Relaxed structures: Fm-3m PbS(110) on Fm-3m MnO(100)

3 cells of PbS(110) on 4 of MnO(100), with [001] along [01-1]; the film is strained by +3.6% and −0.4% in the plane and −0.4% along its normal. The learned potential PET-MAD placed the film on the substrate, for up to three pairs of terminations. DFT then relaxed up to 6 Å on each side of the interface, with the rest of the substrate held and the rest of the film rigid, and the same atoms of each slab alone.

The interface (72 Mn, 72 O, 33 Pb and 33 S atoms), relaxed in r2SCAN+rVV10:
210
Lattice="0 6.158 0 -12.5646 0 0 0 0 56" pbc="T T F"
O -10.994 1.037 7.363
O -7.853 1.037 7.363
O -4.712 1.037 7.363
O -1.571 1.037 7.363
Mn -9.423 2.577 7.363
Mn -6.282 2.577 7.363
Mn -3.141 2.577 7.363
Mn 0 2.577 7.363
O -10.994 4.116 7.363
O -7.853 4.116 7.363
O -4.712 4.116 7.363
O -1.571 4.116 7.363
Mn -9.423 5.656 7.363
Mn -6.282 5.656 7.363
Mn -3.141 5.656 7.363
Mn 0 5.656 7.363
Mn -10.994 1.1 9.562
Mn -7.853 1.1 9.562
Mn -4.712 1.1 9.562
Mn -1.571 1.1 9.562
O -9.423 2.639 9.562
O -6.282 2.639 9.562
O -3.141 2.639 9.562
O 0 2.639 9.562
Mn -10.994 4.179 9.562
Mn -7.853 4.179 9.562
Mn -4.712 4.179 9.562
Mn -1.571 4.179 9.562
O -9.423 5.718 9.562
O -6.282 5.718 9.562
O -3.141 5.718 9.562
O 0 5.718 9.562
O -10.994 1.163 11.76
O -7.853 1.163 11.76
O -4.712 1.163 11.76
O -1.571 1.163 11.76
Mn -9.423 2.702 11.76
Mn -6.282 2.702 11.76
Mn -3.141 2.702 11.76
Mn 0 2.702 11.76
O -10.994 4.242 11.76
O -7.853 4.242 11.76
O -4.712 4.242 11.76
O -1.571 4.242 11.76
Mn -9.423 5.781 11.76
Mn -6.282 5.781 11.76
Mn -3.141 5.781 11.76
Mn 0 5.781 11.76
Mn -10.994 1.226 13.958
Mn -7.853 1.226 13.958
Mn -4.712 1.226 13.958
Mn -1.571 1.226 13.958
O -9.423 2.765 13.958
O -6.282 2.765 13.958
O -3.141 2.765 13.958
O 0 2.765 13.958
Mn -10.994 4.304 13.958
Mn -7.853 4.304 13.958
Mn -4.712 4.304 13.958
Mn -1.571 4.304 13.958
O -9.423 5.844 13.958
O -6.282 5.844 13.958
O -3.141 5.844 13.958
O 0 5.844 13.958
O -10.994 1.288 16.157
O -7.853 1.288 16.157
O -4.712 1.288 16.157
O -1.571 1.288 16.157
Mn -9.423 2.828 16.157
Mn -6.282 2.828 16.157
Mn -3.141 2.828 16.157
Mn 0 2.828 16.157
O -10.994 4.367 16.157
O -7.853 4.367 16.157
O -4.712 4.367 16.157
O -1.571 4.367 16.157
Mn -9.423 5.907 16.157
Mn -6.282 5.907 16.157
Mn -3.141 5.907 16.157
Mn 0 5.907 16.157
Mn -10.994 1.351 18.355
Mn -7.853 1.351 18.355
Mn -4.712 1.351 18.355
Mn -1.571 1.351 18.355
O -9.423 2.891 18.355
O -6.282 2.891 18.355
O -3.141 2.891 18.355
O 0 2.891 18.355
Mn -10.994 4.43 18.355
Mn -7.853 4.43 18.355
Mn -4.712 4.43 18.355
Mn -1.571 4.43 18.355
O -9.423 5.97 18.355
O -6.282 5.97 18.355
O -3.141 5.97 18.355
O 0 5.97 18.355
O -10.991 1.41 20.571
O -7.855 1.41 20.571
O -4.715 1.41 20.562
O -1.567 1.409 20.562
Mn -12.558 2.95 20.57
Mn -6.289 2.95 20.57
Mn -3.141 2.949 20.567
Mn -9.423 2.951 20.58
O -10.992 4.493 20.568
O -7.854 4.493 20.568
O -4.713 4.493 20.562
O -1.569 4.493 20.562
Mn -12.56 6.032 20.563
Mn -9.423 6.033 20.565
Mn -6.286 6.033 20.563
Mn -3.141 6.032 20.558
O -3.141 2.994 22.739
Mn -10.991 1.434 22.799
Mn -7.854 1.434 22.8
Mn -4.719 1.448 22.774
Mn -1.563 1.449 22.772
O -12.554 3.001 22.753
O -9.423 3.006 22.769
O -6.292 3.002 22.754
Mn -10.992 4.592 22.784
Mn -7.854 4.593 22.784
Mn -4.72 4.575 22.758
Mn -1.562 4.574 22.757
O -9.423 6.093 22.794
O -6.278 6.096 22.784
O -3.141 6.102 22.774
O -0.004 6.097 22.784
Mn -12.543 3.103 24.864
Mn -9.422 3.112 24.874
Mn -6.303 3.104 24.864
Mn -3.142 3.098 24.867
O -11.014 4.58 24.923
O -7.834 4.581 24.925
O -4.689 4.564 24.873
O -1.592 4.562 24.871
O -11.015 1.55 24.983
O -7.832 1.55 24.984
O -4.688 1.555 24.969
O -1.591 1.554 24.969
Mn -3.141 6.134 24.993
Mn -9.424 6.139 25.141
Mn -6.268 6.126 25.129
Mn -0.015 6.125 25.124
Pb -5.271 2.43 27.688
Pb -1.068 2.427 27.681
S -9.45 5.918 27.74
S -5.351 5.917 27.718
S -0.992 5.914 27.719
Pb -9.454 2.441 27.789
S -3.171 2.614 29.57
Pb -11.543 5.681 29.65
Pb -7.363 5.682 29.649
Pb -3.17 5.701 29.62
S -11.533 2.625 29.651
S -7.372 2.628 29.653
Pb -9.453 2.581 31.888
Pb -5.27 2.574 31.894
Pb -1.071 2.573 31.895
S -9.453 5.983 31.938
S -5.235 5.976 31.876
S -1.105 5.974 31.873
S -11.547 2.719 33.928
S -7.359 2.719 33.928
S -3.17 2.719 33.928
Pb -11.547 5.798 33.928
Pb -7.359 5.798 33.928
Pb -3.17 5.798 33.928
Pb -9.453 2.719 36.021
Pb -5.264 2.719 36.021
Pb -1.076 2.719 36.021
S -9.453 5.798 36.021
S -5.264 5.798 36.021
S -1.076 5.798 36.021
S -11.547 2.719 38.114
S -7.359 2.719 38.114
S -3.17 2.719 38.114
Pb -11.547 5.798 38.114
Pb -7.359 5.798 38.114
Pb -3.17 5.798 38.114
Pb -9.453 2.719 40.207
Pb -5.264 2.719 40.207
Pb -1.076 2.719 40.207
S -9.453 5.798 40.207
S -5.264 5.798 40.207
S -1.076 5.798 40.207
S -11.547 2.719 42.3
S -7.359 2.719 42.3
S -3.17 2.719 42.3
Pb -11.547 5.798 42.3
Pb -7.359 5.798 42.3
Pb -3.17 5.798 42.3
Pb -9.454 2.872 44.322
Pb -5.266 2.872 44.322
Pb -1.078 2.872 44.322
S -9.452 5.586 44.296
S -5.264 5.586 44.296
S -1.076 5.586 44.296
Pb -11.551 5.918 46.63
Pb -7.363 5.918 46.63
Pb -3.175 5.918 46.63
S -11.545 2.868 46.693
S -7.357 2.868 46.693
S -3.168 2.868 46.693
Pb -9.45 3.087 48.522
Pb -5.262 3.087 48.522
Pb -1.074 3.087 48.522
S -9.455 5.74 48.461
S -5.266 5.74 48.461
S -1.078 5.74 48.461

The strained slab of Fm-3m PbS(110) alone (33 Pb and 33 S atoms), relaxed in r2SCAN+rVV10:
66
Lattice="0 6.158 0 -12.5646 0 0 0 0 34.56" pbc="T T F"
Pb -9.455 2.297 6.896
Pb -5.27 2.297 6.897
Pb -1.078 2.296 6.896
S -9.455 5.814 6.953
S -5.268 5.814 6.953
S -1.078 5.813 6.952
S -11.548 2.539 8.722
S -7.363 2.542 8.724
S -3.174 2.542 8.721
Pb -11.549 5.595 8.784
Pb -7.361 5.598 8.785
Pb -3.173 5.597 8.784
Pb -9.455 2.528 11.073
Pb -5.268 2.527 11.072
Pb -1.079 2.527 11.072
S -9.456 5.983 11.094
S -5.267 5.983 11.094
S -1.079 5.983 11.094
S -11.549 2.684 13.096
S -7.361 2.684 13.096
S -3.173 2.684 13.096
Pb -11.549 5.763 13.096
Pb -7.361 5.763 13.096
Pb -3.173 5.763 13.096
Pb -9.455 2.684 15.188
Pb -5.267 2.684 15.188
Pb -1.079 2.684 15.188
S -9.455 5.763 15.188
S -5.267 5.763 15.188
S -1.079 5.763 15.188
S -11.549 2.684 17.281
S -7.361 2.684 17.281
S -3.173 2.684 17.281
Pb -11.549 5.763 17.281
Pb -7.361 5.763 17.281
Pb -3.173 5.763 17.281
Pb -9.455 2.684 19.374
Pb -5.267 2.684 19.374
Pb -1.079 2.684 19.374
S -9.455 5.763 19.374
S -5.267 5.763 19.374
S -1.079 5.763 19.374
S -11.549 2.684 21.467
S -7.361 2.684 21.467
S -3.173 2.684 21.467
Pb -11.549 5.763 21.467
Pb -7.361 5.763 21.467
Pb -3.173 5.763 21.467
Pb -9.456 2.837 23.489
Pb -5.268 2.837 23.489
Pb -1.08 2.837 23.489
S -9.455 5.551 23.463
S -5.266 5.551 23.463
S -1.078 5.551 23.463
Pb -11.553 5.883 25.797
Pb -7.365 5.883 25.797
Pb -3.177 5.883 25.797
S -11.547 2.833 25.861
S -7.359 2.833 25.861
S -3.171 2.833 25.861
S -9.457 5.705 27.628
S -5.269 5.705 27.628
S -1.081 5.705 27.628
Pb -9.452 3.052 27.69
Pb -5.264 3.052 27.69
Pb -1.076 3.052 27.69
